Relaxed point defects in Hg2CdZnTe4 (I-42m)

Each is one defect in a periodic cell, named by the atoms that it adds and removes. Nearby atoms may have rearranged, and its site needn't be the most stable one. Unless it was free, the lattice is the bulk crystal's, which may come from another functional.

One Te vacancy (Cd6Hg12Te23Zn6, charge +2), relaxed in r2SCAN+rVV10:
47
Lattice="3.2097 -9.6292 -6.3834 3.2097 9.6292 -6.3834 9.6292 -3.2097 6.3834" pbc="T T T"
Hg 6.436 -3.305 -9.563
Te 4.887 -1.53 -7.997
Te 7.947 -4.938 -7.903
Te 11.27 -1.535 -7.86
Te 4.896 4.866 -7.873
Zn 6.384 -6.454 -6.43
Cd 9.59 -3.272 -6.386
Zn 6.037 -0.376 -6.029
Te 7.982 -7.874 -4.882
Te 11.326 -4.892 -4.874
Te 4.97 -4.845 -4.893
Te 14.304 -1.592 -4.913
Te 4.834 7.885 -4.913
Te 7.993 -1.527 -4.847
Te 11.341 1.474 -4.839
Te 4.887 1.568 -4.84
Te 7.889 4.897 -4.846
Hg 6.791 -9.974 -3.593
Hg 2.857 -6.038 -3.613
Hg 9.715 -6.438 -3.169
Hg 12.739 -3.177 -3.167
Hg 3.159 0.01 -3.209
Hg 12.849 3.221 -3.161
Hg 9.609 6.422 -3.169
Hg 6.401 -3.144 -3.137
Hg 9.598 0.052 -3.136
Hg 6.466 3.166 -3.128
Te 8.172 -4.685 -1.583
Te 1.658 1.694 -1.552
Te 11.189 -8.124 -1.522
Te 11.126 -1.661 -1.503
Te 4.722 -1.629 -1.519
Te 8.131 1.703 -1.462
Te 11.157 4.744 -1.533
Zn 9.642 -9.616 -0.052
Zn 3.235 -3.196 -0.054
Cd 12.851 -6.402 -0.037
Zn 9.642 -3.201 0.024
Cd 6.439 0.007 0.006
Cd 12.803 -0.02 -0.006
Zn 9.676 3.237 0.022
Cd 6.807 -6.04 0.382
Te 11.156 -4.76 1.513
Te 8.079 -1.709 1.524
Te 11.159 1.674 1.515
Hg 9.613 -0.012 3.14
Cd 9.643 -3.195 6.326

One Te vacancy (Cd6Hg12Te23Zn6, charge -2), relaxed in r2SCAN+rVV10:
47
Lattice="3.2097 -9.6292 -6.3834 3.2097 9.6292 -6.3834 9.6292 -3.2097 6.3834" pbc="T T T"
Cd 6.456 -0.043 -12.671
Hg 6.537 -3.109 -9.8
Hg 6.547 1.732 -8.319
Te 11.195 -1.379 -8.085
Te 7.923 -4.881 -7.999
Te 4.76 -1.706 -7.995
Te 5.13 4.754 -8.024
Cd 9.646 -3.147 -6.561
Zn 6.416 -6.336 -6.363
Zn 12.85 -0.198 -6.413
Zn 6.109 -0.085 -6.449
Zn 6.256 6.46 -6.388
Cd 3.237 -3.425 -6.318
Te 11.278 -4.855 -4.962
Te 7.909 -1.42 -5.043
Te 7.97 4.839 -4.996
Te 7.813 -8.036 -4.887
Te 4.773 1.535 -4.871
Te 11.383 1.51 -4.893
Te 14.558 -1.402 -4.783
Te 4.757 -5.152 -4.705
Te 5.126 8.153 -4.731
Hg 6.303 -3.208 -3.471
Hg 9.547 -6.463 -3.357
Hg 12.933 -3.174 -3.387
Hg 9.623 0.022 -3.255
Hg 6.431 3.202 -3.266
Hg 9.542 6.441 -3.2
Hg 3.123 -0.029 -3.146
Hg 12.958 3.107 -3.114
Hg 6.385 -8.209 -2.109
Te 8.192 -4.561 -1.69
Te 11.062 -8.116 -1.556
Te 4.733 -1.725 -1.569
Te 11.23 -1.654 -1.616
Te 11.206 4.764 -1.575
Te 1.647 1.716 -1.521
Te 8.091 1.679 -1.548
Cd 6.64 -6.306 -0.091
Zn 9.717 -3.16 -0.053
Cd 12.872 0.131 -0.125
Zn 9.642 3.258 -0.067
Cd 6.357 0.007 -0.027
Te 11.168 -4.786 1.467
Te 8.102 -1.698 1.461
Te 11.134 1.704 1.47
Hg 9.584 0.013 3.175

One interstitial Te atom (Cd6Hg12Te25Zn6, charge -2), loosely relaxed in r2SCAN+rVV10:
49
Lattice="3.2097 -9.6292 -6.3834 3.2097 9.6292 -6.3834 9.6292 -3.2097 6.3834" pbc="T T T"
Hg 6.386 -3.259 -9.66
Hg 6.41 3.109 -9.603
Te 7.899 -4.817 -7.887
Te 4.969 -1.497 -7.905
Te 11.357 -1.43 -7.884
Te 7.967 1.533 -7.854
Te 4.93 4.884 -7.923
Zn 5.97 -6.038 -6.519
Cd 9.675 -3.104 -6.406
Cd 3.234 3.244 -6.404
Zn 6.439 0.031 -6.321
Te 7.287 -7.81 -5.227
Te 11.197 -4.937 -4.891
Te 4.851 7.952 -4.909
Te 14.312 -1.658 -4.79
Te 7.909 -1.559 -4.817
Te 4.839 1.502 -4.837
Te 11.296 1.518 -4.847
Te 7.87 4.865 -4.814
Te 4.692 -4.662 -4.745
Te 10.365 -8.96 -3.545
Hg 9.17 -6.523 -3.486
Hg 6.431 -9.605 -3.23
Hg 12.777 -3.362 -3.21
Hg 9.565 -0.009 -3.177
Hg 12.795 3.179 -3.173
Hg 6.501 -3.404 -3.093
Hg 6.346 3.174 -3.142
Hg 3.431 0.054 -2.823
Te 1.574 1.788 -1.719
Te 8.287 -4.912 -1.514
Te 11.2 -1.699 -1.538
Te 8.057 1.66 -1.498
Te 11.147 4.742 -1.487
Te 4.912 -1.725 -1.368
Te 11.888 -8.383 -0.836
Cd 6.418 -6.368 0.034
Zn 9.958 -3.461 -0.04
Zn 3.213 -3.198 0.001
Zn 9.576 3.224 -0.002
Zn 9.777 -9.507 0.081
Cd 12.772 -6.018 0.111
Cd 6.345 0.153 0.239
Te 7.933 -2.312 0.998
Te 11.108 1.646 1.468
Te 11.247 -4.62 1.854
Hg 9.644 -0.634 2.491
Hg 6.423 -3.183 3.217
Cd 9.655 -3.128 6.321

One interstitial Te atom (Cd6Hg12Te25Zn6, charge -1, atomic moments summing to 0.6 μB), loosely relaxed in r2SCAN+rVV10:
49
Lattice="3.2097 -9.6292 -6.3834 3.2097 9.6292 -6.3834 9.6292 -3.2097 6.3834" pbc="T T T"
Hg 6.439 -3.222 -9.65
Hg 6.432 3.11 -9.643
Te 4.964 4.882 -7.964
Te 7.912 -4.863 -7.93
Te 4.936 -1.595 -7.863
Te 11.344 -1.411 -7.915
Te 7.934 1.501 -7.863
Zn 6.058 -6.178 -6.578
Cd 9.603 -3.074 -6.495
Cd 3.29 3.193 -6.477
Cd 9.593 3.196 -6.352
Zn 6.417 6.422 -6.38
Zn 6.408 -0.008 -6.346
Cd 3.224 -2.979 -6.159
Zn 12.866 -0.034 -6.158
Te 7.438 -7.841 -5.186
Te 11.259 -4.799 -4.999
Te 4.877 7.982 -4.916
Te 7.898 -1.565 -4.825
Te 4.845 1.482 -4.849
Te 11.247 1.501 -4.793
Te 7.906 4.881 -4.828
Te 4.87 -4.779 -4.723
Te 14.301 -1.732 -4.697
Hg 9.289 -6.286 -3.637
Te 10.479 -8.753 -3.38
Hg 6.423 -9.573 -3.23
Hg 9.513 0.001 -3.154
Hg 6.384 3.165 -3.189
Hg 12.813 3.176 -3.178
Hg 12.738 -3.407 -3.065
Hg 9.619 6.453 -3.143
Hg 6.463 -3.245 -3.03
Hg 3.306 0.038 -2.936
Te 1.509 1.767 -1.706
Te 8.177 -4.926 -1.558
Te 11.137 -1.693 -1.527
Te 8.019 1.653 -1.462
Te 11.145 4.733 -1.516
Te 4.835 -1.661 -1.381
Te 11.748 -8.512 -0.729
Zn 9.806 -3.467 -0.134
Cd 12.813 -12.771 -0.043
Zn 9.575 3.218 -0.03
Cd 6.391 0.104 0.303
Te 8.004 -2.158 1.148
Te 11.231 1.703 1.368
Te 11.179 -4.643 1.724
Hg 9.766 -0.419 2.463

One interstitial Hg atom (Cd6Hg13Te24Zn6, charge +2), relaxed in r2SCAN+rVV10:
49
Lattice="3.2097 -9.6292 -6.3834 3.2097 9.6292 -6.3834 9.6292 -3.2097 6.3834" pbc="T T T"
Hg 6.669 -3.015 -9.339
Te 11.258 -1.446 -7.896
Te 7.957 1.53 -7.914
Te 4.897 4.92 -7.909
Te 7.997 -4.925 -7.831
Te 4.865 -1.519 -7.844
Zn 6.403 -6.446 -6.361
Cd 9.651 -3.157 -6.361
Zn 6.443 0.036 -6.4
Cd 3.254 3.209 -6.423
Te 7.959 -7.93 -4.859
Te 4.895 -4.909 -4.876
Te 11.275 -4.923 -4.88
Te 7.89 -1.544 -4.873
Te 14.419 -1.453 -4.88
Te 4.838 1.458 -4.886
Te 11.353 1.547 -4.863
Te 7.993 4.892 -4.92
Te 4.887 7.961 -4.907
Hg 13.099 -3.405 -3.456
Hg 6.181 3.393 -3.455
Hg 6.383 -9.589 -3.26
Hg 9.615 0.003 -3.342
Hg 9.583 -6.399 -3.163
Hg 6.396 -3.246 -3.203
Hg 3.204 -0.066 -3.155
Hg 3.244 -6.379 -3.145
Hg 9.377 6.228 -2.914
Te 11.223 -1.781 -1.639
Te 8.031 1.76 -1.616
Te 11.121 -8.084 -1.527
Te 8.089 -4.714 -1.519
Te 4.745 -1.716 -1.521
Te 1.72 1.664 -1.528
Te 11.202 4.705 -1.501
Cd 12.826 -12.794 -0.02
Zn 9.629 -9.621 0.002
Cd 6.464 -6.46 -0.039
Cd 12.813 -6.464 0.014
Zn 3.209 -3.207 0.002
Zn 9.624 -3.238 0.006
Cd 6.358 -0.009 -0.004
Hg 9.633 -0.021 0.015
Zn 9.634 3.227 0.005
Te 11.173 -4.726 1.504
Te 8.006 -1.787 1.625
Te 11.25 1.776 1.625
Hg 9.671 -6.399 3.158
Hg 9.62 -0.004 3.311

One interstitial Hg atom (Cd6Hg13Te24Zn6, charge +1, atomic moments summing to 0.6 μB), relaxed in r2SCAN+rVV10:
49
Lattice="3.2097 -9.6292 -6.3834 3.2097 9.6292 -6.3834 9.6292 -3.2097 6.3834" pbc="T T T"
Hg 6.616 -3.06 -9.389
Te 4.883 -1.514 -7.858
Te 11.252 -1.473 -7.865
Te 7.956 1.534 -7.909
Te 4.889 4.918 -7.907
Te 7.986 -4.913 -7.839
Zn 6.412 -6.437 -6.366
Zn 6.43 0.036 -6.392
Cd 9.642 -3.191 -6.336
Te 7.973 -7.933 -4.864
Te 4.889 -4.906 -4.875
Te 11.314 -4.946 -4.891
Te 7.893 -1.54 -4.867
Te 14.423 -1.477 -4.901
Te 4.822 1.495 -4.912
Te 11.343 1.544 -4.865
Te 7.963 4.899 -4.916
Te 4.914 7.973 -4.884
Hg 13.036 -3.351 -3.396
Hg 6.232 3.34 -3.396
Hg 9.615 0.001 -3.296
Hg 6.413 -9.588 -3.232
Hg 3.225 -6.392 -3.156
Hg 9.608 -6.387 -3.176
Hg 6.394 -3.239 -3.198
Hg 3.212 -0.043 -3.179
Hg 9.433 6.272 -2.968
Te 11.257 -1.817 -1.681
Te 7.99 1.798 -1.667
Te 11.13 -8.09 -1.526
Te 8.1 -4.712 -1.519
Te 4.747 -1.693 -1.523
Te 1.717 1.667 -1.527
Te 11.181 4.687 -1.487
Zn 9.629 -9.622 0.003
Cd 6.448 -6.436 -0.024
Cd 12.822 -6.443 0
Zn 3.211 -3.195 -0.004
Zn 9.626 -3.202 0.004
Cd 6.407 -0.007 -0.005
Hg 9.62 -0.024 0.004
Cd 12.825 0.012 -0.048
Zn 9.643 3.161 0.001
Te 11.164 -4.724 1.502
Te 7.973 -1.829 1.669
Te 11.28 1.798 1.675
Hg 9.655 -6.394 3.167
Hg 9.62 -0.01 3.268
Cd 9.635 -3.198 6.356

One interstitial Cd atom (Cd7Hg12Te24Zn6, charge +2), relaxed in r2SCAN+rVV10:
49
Lattice="3.2097 -9.6292 -6.3834 3.2097 9.6292 -6.3834 9.6292 -3.2097 6.3834" pbc="T T T"
Hg 6.669 -3.012 -9.34
Te 11.259 -1.448 -7.896
Te 7.957 1.53 -7.912
Te 4.902 4.923 -7.912
Te 7.991 -4.923 -7.829
Te 4.868 -1.519 -7.84
Zn 6.394 -6.446 -6.36
Cd 9.655 -3.16 -6.36
Zn 6.456 0.027 -6.393
Cd 3.278 3.205 -6.42
Te 7.951 -7.926 -4.855
Te 4.894 -4.903 -4.875
Te 11.28 -4.925 -4.878
Te 7.902 -1.548 -4.864
Te 14.418 -1.455 -4.879
Te 4.851 1.455 -4.88
Te 11.346 1.535 -4.86
Te 7.996 4.894 -4.922
Te 4.887 7.96 -4.908
Hg 13.104 -3.409 -3.456
Hg 6.174 3.409 -3.458
Hg 6.379 -9.592 -3.256
Hg 9.616 -0.001 -3.315
Hg 9.589 -6.405 -3.161
Hg 6.399 -3.243 -3.197
Hg 3.192 -0.058 -3.161
Hg 3.248 -6.38 -3.148
Hg 9.38 6.229 -2.916
Te 11.224 -1.769 -1.615
Te 8.029 1.753 -1.602
Te 11.126 -8.092 -1.529
Te 8.094 -4.716 -1.52
Te 4.736 -1.711 -1.528
Te 1.712 1.67 -1.531
Te 11.201 4.704 -1.501
Cd 12.827 -12.795 -0.021
Zn 9.629 -9.624 0.002
Cd 6.468 -6.461 -0.038
Cd 12.807 -6.463 0.014
Zn 3.212 -3.205 0.001
Zn 9.621 -3.233 0.007
Cd 6.337 -0.002 -0.008
Cd 9.63 -0.012 0.002
Zn 9.635 3.224 0.004
Te 11.163 -4.728 1.503
Te 8.007 -1.766 1.601
Te 11.248 1.755 1.606
Hg 9.664 -6.407 3.157
Hg 9.618 -0.006 3.285

Te in place of one Zn atom (Cd6Hg12Te25Zn5, charge +2), relaxed in r2SCAN+rVV10:
48
Lattice="3.2097 -9.6292 -6.3834 3.2097 9.6292 -6.3834 9.6292 -3.2097 6.3834" pbc="T T T"
Hg 6.53 -3.325 -9.705
Te 4.795 -1.624 -8.116
Te 8.079 1.699 -8.144
Te 7.917 -4.888 -7.865
Te 11.335 -1.541 -7.889
Te 4.875 4.931 -7.891
Zn 6.423 -6.465 -6.379
Cd 9.674 -3.249 -6.427
Te 6.444 0.029 -6.358
Zn 6.418 6.419 -6.371
Te 7.972 -7.944 -4.879
Te 4.913 -4.898 -4.901
Te 11.302 -4.934 -4.877
Te 14.368 -1.535 -4.907
Te 11.337 1.516 -4.861
Te 7.956 4.909 -4.873
Te 4.893 7.958 -4.895
Te 8.08 -1.728 -4.619
Te 4.731 1.693 -4.639
Hg 6.546 -9.743 -3.28
Hg 3.057 -6.277 -3.305
Hg 12.706 -3.099 -3.323
Hg 9.635 -6.443 -3.192
Hg 3.07 -0.106 -3.089
Hg 9.726 0.079 -3.116
Hg 6.528 3.328 -3.087
Hg 6.281 -3.353 -3.036
Te 11.151 -8.109 -1.525
Te 8.142 -4.762 -1.506
Te 4.73 -1.668 -1.477
Te 11.167 -1.702 -1.483
Te 1.654 1.709 -1.514
Te 8.114 1.68 -1.5
Te 11.147 4.741 -1.528
Cd 12.791 0.06 -0.052
Zn 9.634 -9.62 -0.005
Cd 12.816 -6.45 0.013
Zn 9.622 -3.216 0.019
Cd 6.448 -0.003 0.014
Zn 9.646 3.223 -0.008
Cd 6.467 -6.395 0.056
Te 11.153 -4.756 1.498
Te 8.108 -1.698 1.516
Te 11.109 1.671 1.522
Hg 9.607 -6.391 3.192
Hg 6.436 -3.209 3.183
Hg 9.587 -0.011 3.19
Cd 9.622 -3.218 6.344

Te in place of one Zn atom (Cd6Hg12Te25Zn5, charge +1, atomic moments summing to 0.6 μB), loosely relaxed in r2SCAN+rVV10:
48
Lattice="3.2097 -9.6292 -6.3834 3.2097 9.6292 -6.3834 9.6292 -3.2097 6.3834" pbc="T T T"
Hg 6.331 -3.193 -9.579
Te 8.16 1.768 -8.263
Te 7.881 -4.848 -7.879
Te 4.912 -1.48 -7.895
Te 11.324 -1.54 -7.926
Te 4.877 4.928 -7.911
Cd 9.711 -3.293 -6.46
Zn 6.428 -6.453 -6.391
Zn 12.815 0.002 -6.393
Zn 6.422 6.406 -6.369
Te 6.896 0.444 -6.007
Te 7.989 -7.956 -4.92
Te 11.322 -4.956 -4.881
Te 4.871 -4.908 -4.93
Te 14.289 -1.58 -4.902
Te 11.285 1.495 -4.871
Te 7.936 4.858 -4.883
Te 4.846 7.895 -4.891
Te 8.128 -1.846 -4.623
Te 4.62 1.705 -4.62
Hg 6.53 -9.772 -3.359
Hg 3 -6.301 -3.361
Hg 9.62 -6.446 -3.203
Hg 12.81 -3.281 -3.203
Hg 12.779 3.207 -3.207
Hg 9.622 6.385 -3.219
Hg 6.251 -3.388 -3.06
Hg 3.024 -0.136 -3.086
Hg 9.707 -0.03 -3.131
Hg 6.406 3.307 -3.109
Te 8.117 1.683 -1.576
Te 11.136 -8.113 -1.521
Te 8.181 -4.714 -1.514
Te 4.728 -1.677 -1.482
Te 11.22 -1.71 -1.487
Te 1.634 1.703 -1.505
Te 11.141 4.731 -1.526
Cd 12.845 -6.406 -0.07
Cd 12.782 0.088 -0.055
Cd 6.494 -6.371 -0.011
Zn 9.664 -3.176 0.028
Cd 6.482 0.004 -0.036
Zn 9.631 3.181 -0.025
Cd 12.822 6.412 -0.011
Te 11.131 -4.793 1.491
Te 8.095 -1.703 1.514
Te 11.108 1.676 1.528
Hg 9.578 -0.007 3.182

Hg in place of one Te atom (Cd6Hg13Te23Zn6, charge +2), relaxed in r2SCAN+rVV10:
48
Lattice="3.2097 -9.6292 -6.3834 3.2097 9.6292 -6.3834 9.6292 -3.2097 6.3834" pbc="T T T"
Hg 6.423 -3.292 -9.575
Hg 7.648 1.234 -8.2
Te 4.828 -1.602 -7.958
Te 7.933 -4.945 -7.916
Te 11.244 -1.549 -7.865
Te 4.907 4.836 -7.882
Zn 6.38 -6.466 -6.44
Cd 9.575 -3.291 -6.376
Cd 3.188 -3.263 -6.342
Zn 6.132 -0.257 -6.201
Te 7.956 -7.88 -4.859
Te 4.976 -4.894 -4.851
Te 11.317 -4.903 -4.878
Te 14.3 -1.604 -4.914
Te 7.974 -1.496 -4.895
Te 11.311 1.47 -4.855
Te 4.899 1.559 -4.876
Te 7.887 4.873 -4.86
Te 4.838 7.891 -4.911
Hg 6.673 -9.876 -3.481
Hg 2.971 -6.203 -3.492
Hg 9.714 -6.439 -3.167
Hg 12.752 -3.211 -3.162
Hg 6.388 -3.098 -3.167
Hg 3.168 0.009 -3.234
Hg 12.859 3.191 -3.168
Hg 9.595 6.427 -3.184
Hg 9.58 0.03 -3.137
Hg 6.447 3.149 -3.139
Te 8.135 -4.688 -1.616
Te 1.657 1.681 -1.566
Te 11.143 4.724 -1.561
Te 11.176 -8.138 -1.529
Te 11.127 -1.674 -1.518
Te 4.711 -1.623 -1.52
Te 8.098 1.679 -1.47
Zn 9.619 -9.612 -0.059
Zn 3.238 -3.215 -0.056
Zn 9.622 -3.211 -0.007
Cd 6.417 0 0.035
Cd 12.787 -0.016 0.004
Zn 9.645 3.232 -0.012
Cd 6.72 -6.124 0.271
Te 11.137 -4.759 1.509
Te 8.077 -1.714 1.518
Te 11.139 1.686 1.5
Hg 9.616 -0.014 3.133
Cd 9.627 -3.214 6.312

Hg in place of one Te atom (Cd6Hg13Te23Zn6, charge -2), loosely relaxed in r2SCAN+rVV10:
48
Lattice="3.2097 -9.6292 -6.3834 3.2097 9.6292 -6.3834 9.6292 -3.2097 6.3834" pbc="T T T"
Hg 6.579 -3.05 -9.79
Hg 6.862 1.308 -9.256
Te 10.999 -1.291 -8.205
Te 7.933 -4.871 -8.065
Te 4.798 -1.594 -7.989
Te 5.224 4.667 -7.974
Cd 9.64 -3.147 -6.604
Zn 12.686 -0.111 -6.597
Cd 3.263 3.372 -6.474
Zn 6.435 -6.308 -6.437
Cd 3.249 -3.378 -6.399
Hg 7.842 1.576 -6.426
Zn 6.265 6.458 -6.357
Cd 15.974 -3.286 -6.319
Zn 6.006 -0.238 -6.115
Te 7.901 -8.004 -5.053
Te 11.339 -4.789 -5.029
Te 14.325 -1.391 -5.036
Te 8.032 4.916 -4.975
Te 7.84 -1.709 -4.874
Te 4.692 -5.202 -4.801
Te 11.407 1.488 -4.825
Te 5.089 8.212 -4.796
Te 4.607 1.504 -4.736
Hg 9.627 -6.432 -3.514
Hg 6.451 3.192 -3.375
Hg 6.192 -3.469 -3.279
Hg 12.903 -3.078 -3.342
Hg 9.549 -0.059 -3.33
Hg 9.471 6.529 -3.109
Hg 2.963 -0.113 -3.024
Hg 13.052 3 -3.015
Hg 6.59 -7.866 -2.346
Te 8.333 -4.549 -1.692
Te 11.198 4.733 -1.667
Te 11.035 -8.06 -1.629
Te 11.228 -1.594 -1.57
Te 8.119 1.692 -1.618
Te 4.725 -1.743 -1.544
Te 1.57 1.731 -1.486
Cd 6.467 -0.039 -0.105
Zn 9.672 3.262 -0.114
Cd 6.85 -6.224 -0.023
Zn 9.771 -3.125 0.001
Te 11.149 -4.847 1.481
Te 8.112 -1.706 1.495
Te 11.155 1.766 1.481
Hg 9.599 0.054 3.147

Hg in place of one Te atom (Cd6Hg13Te23Zn6, charge -4), relaxed in r2SCAN+rVV10:
48
Lattice="3.2097 -9.6292 -6.3834 3.2097 9.6292 -6.3834 9.6292 -3.2097 6.3834" pbc="T T T"
Cd 6.352 -0.046 -12.529
Hg 6.496 -3.108 -9.695
Hg 9.411 0.611 -8.902
Te 8.041 -4.935 -8.1
Te 4.721 -1.655 -7.959
Te 11.309 -1.58 -7.91
Te 5.001 4.808 -7.895
Hg 6.938 1.593 -7.659
Zn 6.554 -6.448 -6.536
Cd 9.615 -3.23 -6.469
Cd 3.268 3.205 -6.408
Zn 12.782 -0.205 -6.267
Zn 6.095 -0.213 -6.204
Zn 6.278 6.355 -6.221
Te 5.18 -4.539 -5.325
Te 8.107 4.677 -5.156
Te 7.919 -8.025 -4.963
Te 11.252 1.616 -5.026
Te 11.364 -4.845 -4.889
Te 7.945 -1.523 -4.875
Te 14.565 -1.287 -4.703
Te 4.661 1.396 -4.672
Te 5.091 8.134 -4.672
Hg 9.586 -6.42 -3.383
Hg 6.528 3.191 -3.427
Hg 12.996 -3.07 -3.275
Hg 9.746 0.043 -3.312
Hg 4.304 -6.223 -3.195
Hg 9.436 6.254 -3.233
Hg 6.475 -3.201 -3.119
Hg 2.987 -0.141 -3.017
Hg 12.741 2.939 -3.045
Te 10.957 -8.237 -1.608
Te 11.171 -1.681 -1.556
Te 8.157 1.679 -1.594
Te 8.145 -4.809 -1.532
Te 4.686 -1.773 -1.452
Te 11.205 4.766 -1.477
Te 1.557 1.678 -1.424
Cd 6.224 -6.825 -0.658
Cd 12.553 -6.495 -0.135
Cd 6.452 -0.002 -0.084
Zn 9.637 -3.22 -0.019
Zn 9.654 3.225 -0.037
Te 8.053 -1.754 1.492
Te 11.168 1.681 1.507
Te 11.021 -4.839 1.562
Hg 9.589 -0.024 3.144

Hg in place of one Te atom (Cd6Hg13Te23Zn6, charge +1, atomic moments summing to 0.6 μB), relaxed in r2SCAN+rVV10:
48
Lattice="3.2097 -9.6292 -6.3834 3.2097 9.6292 -6.3834 9.6292 -3.2097 6.3834" pbc="T T T"
Hg 6.473 -3.19 -9.691
Te 7.934 -4.864 -7.954
Te 11.19 -1.464 -8.043
Te 4.916 -1.571 -7.929
Te 4.93 4.79 -7.894
Hg 7.658 1.445 -7.774
Zn 6.465 -6.431 -6.454
Cd 9.633 -3.19 -6.455
Zn 12.838 -0.136 -6.498
Cd 3.237 -3.257 -6.388
Cd 3.26 9.519 -6.411
Zn 6.17 -0.069 -6.194
Te 8.049 -7.915 -4.99
Te 4.987 -4.912 -4.872
Te 11.318 -4.852 -4.911
Te 14.319 -1.681 -4.905
Te 7.924 -1.516 -4.913
Te 11.337 1.378 -4.904
Te 7.906 4.776 -4.899
Te 5.006 7.954 -4.868
Te 4.761 1.53 -4.76
Hg 2.997 -6.264 -3.531
Hg 9.717 -6.473 -3.261
Hg 6.309 -9.217 -3.218
Hg 6.412 -3.144 -3.168
Hg 9.565 -0.023 -3.187
Hg 12.841 3.109 -3.192
Hg 9.525 6.395 -3.182
Hg 12.773 -3.27 -3.098
Hg 3.046 -0.025 -3.133
Hg 6.4 3.135 -3.121
Te 8.149 -4.753 -1.621
Te 11.16 4.708 -1.589
Te 11.156 -8.132 -1.518
Te 4.709 -1.678 -1.54
Te 11.108 -1.699 -1.51
Te 1.617 1.714 -1.497
Te 8.129 1.67 -1.498
Zn 9.617 -3.261 0.01
Zn 3.255 -3.246 -0.027
Cd 6.477 -0.083 -0.029
Cd 12.777 -0.023 0.007
Zn 9.65 3.25 -0.011
Cd 6.679 -6.281 0.164
Te 11.142 -4.819 1.51
Te 8.089 -1.764 1.537
Te 11.134 1.701 1.508
Hg 9.596 -0.004 3.141

Hg in place of one Te atom (Cd6Hg13Te23Zn6, charge -1, atomic moments summing to 0.6 μB), relaxed in r2SCAN+rVV10:
48
Lattice="3.2097 -9.6292 -6.3834 3.2097 9.6292 -6.3834 9.6292 -3.2097 6.3834" pbc="T T T"
Hg 6.564 -3.129 -9.771
Te 11.119 -1.437 -8.148
Te 7.978 -4.894 -8.022
Te 4.851 -1.665 -7.953
Te 4.977 4.834 -7.92
Hg 7.284 1.406 -7.648
Zn 6.501 -6.402 -6.46
Cd 9.658 -3.186 -6.515
Zn 12.74 -0.197 -6.507
Cd 3.241 3.223 -6.404
Zn 6.299 6.445 -6.308
Cd 3.261 9.466 -6.313
Zn 6.14 -0.269 -6.145
Te 7.935 -8.001 -4.963
Te 4.98 -4.83 -4.979
Te 11.376 -4.828 -4.953
Te 14.369 -1.566 -4.963
Te 7.976 4.751 -5.025
Te 11.354 1.42 -4.871
Te 7.957 -1.607 -4.847
Te 4.756 1.452 -4.758
Te 5.139 8.155 -4.693
Hg 9.654 -6.394 -3.406
Hg 3.425 -6.515 -3.337
Hg 6.461 3.151 -3.257
Hg 12.922 -3.185 -3.2
Hg 9.614 -0.024 -3.196
Hg 12.853 3.099 -3.162
Hg 9.494 6.377 -3.213
Hg 6.424 -3.256 -3.128
Hg 3.074 -0.028 -3.041
Hg 6.769 -8.187 -2.3
Te 11.028 -8.131 -1.571
Te 8.255 -4.693 -1.555
Te 11.16 4.726 -1.583
Te 4.706 -1.742 -1.496
Te 11.204 -1.682 -1.533
Te 8.106 1.648 -1.52
Te 1.594 1.719 -1.454
Cd 6.589 -6.484 -0.108
Cd 12.737 -6.492 -0.059
Zn 9.704 -3.181 0.027
Cd 6.444 -0.083 -0.024
Zn 9.664 3.204 -0.047
Te 11.151 -4.786 1.547
Te 8.105 -1.737 1.54
Te 11.165 1.687 1.51
Hg 9.592 0.032 3.189

Hg in place of one Te atom (Cd6Hg13Te23Zn6, charge -3, atomic moments summing to 0.6 μB), relaxed in r2SCAN+rVV10:
48
Lattice="3.2097 -9.6292 -6.3834 3.2097 9.6292 -6.3834 9.6292 -3.2097 6.3834" pbc="T T T"
Cd 6.377 -0.049 -12.541
Hg 6.495 -3.103 -9.715
Hg 9.676 0.694 -8.741
Te 8.021 -4.932 -8.107
Te 4.694 -1.676 -7.99
Te 11.344 -1.663 -7.95
Te 4.945 4.83 -7.887
Hg 6.99 1.51 -7.738
Zn 6.525 -6.425 -6.546
Cd 9.598 -3.248 -6.466
Cd 3.23 3.2 -6.401
Zn 6.08 -0.253 -6.26
Zn 12.805 -0.249 -6.291
Zn 6.227 6.402 -6.238
Te 5.126 -4.56 -5.307
Te 8.018 4.669 -5.16
Te 7.87 -8.01 -4.96
Te 11.264 1.542 -5.011
Te 11.352 -4.85 -4.892
Te 7.952 -1.506 -4.904
Te 14.59 -1.297 -4.695
Te 4.687 1.388 -4.728
Te 5.105 8.177 -4.621
Hg 9.587 -6.44 -3.396
Hg 6.506 3.144 -3.385
Hg 12.983 -3.069 -3.304
Hg 9.709 0.04 -3.261
Hg 9.498 6.19 -3.288
Hg 6.475 -3.176 -3.17
Hg 4.328 -6.106 -3.069
Hg 12.752 2.98 -3.101
Hg 3.023 -0.108 -3.029
Te 10.943 -8.239 -1.601
Te 8.162 -4.769 -1.572
Te 11.162 -1.701 -1.553
Te 8.125 1.662 -1.556
Te 4.674 -1.787 -1.469
Te 11.206 4.741 -1.479
Te 1.56 1.678 -1.445
Cd 6.297 -6.739 -0.613
Cd 12.535 -6.487 -0.132
Cd 6.398 -0.02 -0.057
Zn 9.629 -3.211 -0.002
Zn 9.644 3.219 -0.026
Te 8.045 -1.741 1.498
Te 11.149 1.675 1.518
Te 11.033 -4.815 1.565
Hg 9.577 -0.017 3.162
